Relaxed structures: Fm-3m PbS(110) on R-3m RbErS2(10-14)

3 cells of PbS(110) on 2 of RbErS2(10-14), with [1-10] along [1-210]; the film is strained by −0.2% and −4.9% in the plane and +3.4% along its normal. The learned potential PET-MAD placed the film on the substrate, for up to three pairs of terminations. DFT then relaxed up to 6 Å on each side of the interface, with the rest of the substrate held and the rest of the film rigid, and the same atoms of each slab alone.

The interface (14 Er, 33 Pb, 14 Rb and 61 S atoms), relaxed in r2SCAN+rVV10:
122
Lattice="3.9993 0 0 0 17.8001 0 0 0 56" pbc="T T F"
Rb 0.006 6.866 6.605
Rb 0.006 15.766 6.605
S 2.002 0.622 6.654
S 2.002 9.522 6.654
Er 0 2.354 7.097
S 2.001 4.267 7.084
Er 0 11.254 7.097
S 2.001 13.167 7.084
S 0.001 2.446 9.743
S 0.001 11.346 9.743
Er 1.999 4.362 9.848
Rb 2.002 8.732 9.837
Er 1.999 13.262 9.848
Rb 2.002 17.632 9.837
S 0 6.201 10.058
S 0 15.101 10.058
S 2 4.314 12.635
S 2 13.214 12.635
Rb 0 1.712 12.864
Er 0 6.162 12.864
Rb 0 10.612 12.864
Er 0 15.062 12.864
S 2 8.009 13.093
S 2 16.91 13.093
S 0 6.111 15.596
S 0 15.011 15.596
Rb 2 3.509 15.825
Er 2 7.959 15.825
Rb 2 12.409 15.825
Er 2 16.859 15.825
S 0 0.906 16.054
S 0 9.807 16.054
S 2 7.908 18.556
S 2 16.808 18.556
Er 0 0.856 18.785
Rb 0 5.306 18.785
Er 0 9.756 18.785
Rb 0 14.206 18.785
S 2 2.704 19.014
S 2 11.604 19.014
S 3.997 0.804 21.495
S 3.995 9.743 21.578
Er 1.997 2.622 21.682
S 3.996 4.524 21.819
Rb 1.996 7.165 21.775
Rb 1.995 16.013 21.832
Er 1.994 11.583 21.868
S 3.992 13.422 22.099
S 1.994 2.657 24.351
Er 3.994 4.443 24.4
Rb 0.004 0.211 24.705
S 1.987 11.605 24.689
Rb 0.007 8.822 24.84
Er 3.985 13.532 24.861
S 1.991 6.136 24.994
S 1.983 15.351 25.087
S 3.881 1.563 27.717
Pb 3.866 5.094 27.683
S 3.919 13.5 27.728
Pb 3.873 10.811 27.788
Pb 3.863 16.533 27.802
S 3.89 7.724 27.942
Pb 1.879 1.787 29.579
S 1.892 4.78 29.614
S 1.888 10.692 29.711
Pb 1.9 13.634 29.79
S 1.884 16.542 29.76
Pb 1.887 7.728 29.868
S 3.889 1.621 32.11
Pb 3.886 4.692 32.082
Pb 3.889 10.654 32.111
S 3.902 13.449 32.061
Pb 3.886 16.665 32.093
S 3.892 7.513 32.158
Pb 1.892 1.686 34.185
S 1.892 4.653 34.185
Pb 1.892 7.62 34.185
S 1.892 10.586 34.185
Pb 1.892 13.553 34.185
S 1.892 16.52 34.185
S 3.892 1.686 36.359
Pb 3.892 4.653 36.359
S 3.892 7.62 36.359
Pb 3.892 10.586 36.359
S 3.892 13.553 36.359
Pb 3.892 16.52 36.359
Pb 1.892 1.686 38.532
S 1.892 4.653 38.532
Pb 1.892 7.62 38.532
S 1.892 10.586 38.532
Pb 1.892 13.553 38.532
S 1.892 16.52 38.532
S 3.892 1.686 40.706
Pb 3.892 4.653 40.706
S 3.892 7.62 40.706
Pb 3.892 10.586 40.706
S 3.892 13.553 40.706
Pb 3.892 16.52 40.706
Pb 1.892 1.686 42.879
S 1.892 4.653 42.879
Pb 1.892 7.62 42.879
S 1.892 10.586 42.879
Pb 1.892 13.553 42.879
S 1.892 16.52 42.879
S 3.897 1.571 44.936
S 3.897 7.504 44.936
S 3.897 13.437 44.936
Pb 3.894 4.724 44.961
Pb 3.894 10.658 44.961
Pb 3.894 16.591 44.961
Pb 1.895 1.733 47.352
S 1.895 4.689 47.434
Pb 1.895 7.666 47.352
S 1.895 10.622 47.434
Pb 1.895 13.6 47.352
S 1.895 16.555 47.434
S 3.893 1.613 49.258
Pb 3.895 4.862 49.337
S 3.893 7.547 49.258
Pb 3.895 10.795 49.337
S 3.893 13.48 49.258
Pb 3.895 16.729 49.337

The strained slab of Fm-3m PbS(110) alone (33 Pb and 33 S atoms), relaxed in r2SCAN+rVV10:
66
Lattice="3.9993 0 0 0 17.8001 0 0 0 35.84" pbc="T T F"
Pb 3.886 4.93 7.115
Pb 3.885 10.864 7.118
Pb 3.886 16.797 7.117
S 3.885 1.686 7.192
S 3.883 7.619 7.193
S 3.884 13.553 7.191
S 1.884 4.759 9.016
S 1.884 10.694 9.02
S 1.884 16.627 9.019
Pb 1.884 1.803 9.097
Pb 1.883 7.737 9.098
Pb 1.883 13.67 9.097
S 3.885 1.635 11.513
Pb 3.884 4.792 11.488
S 3.885 7.568 11.513
Pb 3.884 10.725 11.491
S 3.884 13.502 11.514
Pb 3.884 16.658 11.491
Pb 1.884 1.748 13.573
S 1.884 4.715 13.573
Pb 1.884 7.681 13.573
S 1.884 10.648 13.573
Pb 1.884 13.615 13.573
S 1.884 16.582 13.573
S 3.884 1.748 15.747
Pb 3.884 4.715 15.747
S 3.884 7.681 15.747
Pb 3.884 10.648 15.747
S 3.884 13.615 15.747
Pb 3.884 16.582 15.747
Pb 1.884 1.748 17.92
S 1.884 4.715 17.92
Pb 1.884 7.681 17.92
S 1.884 10.648 17.92
Pb 1.884 13.615 17.92
S 1.884 16.582 17.92
S 3.884 1.748 20.094
Pb 3.884 4.715 20.094
S 3.884 7.681 20.094
Pb 3.884 10.648 20.094
S 3.884 13.615 20.094
Pb 3.884 16.582 20.094
Pb 1.884 1.748 22.267
S 1.884 4.715 22.267
Pb 1.884 7.681 22.267
S 1.884 10.648 22.267
Pb 1.884 13.615 22.267
S 1.884 16.582 22.267
S 3.889 1.633 24.324
Pb 3.885 4.786 24.349
S 3.889 7.566 24.324
Pb 3.885 10.72 24.349
S 3.889 13.499 24.324
Pb 3.885 16.653 24.349
Pb 1.887 1.795 26.74
Pb 1.887 7.728 26.74
Pb 1.887 13.662 26.74
S 1.887 4.751 26.823
S 1.887 10.684 26.823
S 1.887 16.617 26.823
S 3.885 1.675 28.646
S 3.885 7.609 28.646
S 3.885 13.542 28.646
Pb 3.887 4.924 28.725
Pb 3.887 10.857 28.725
Pb 3.887 16.791 28.725
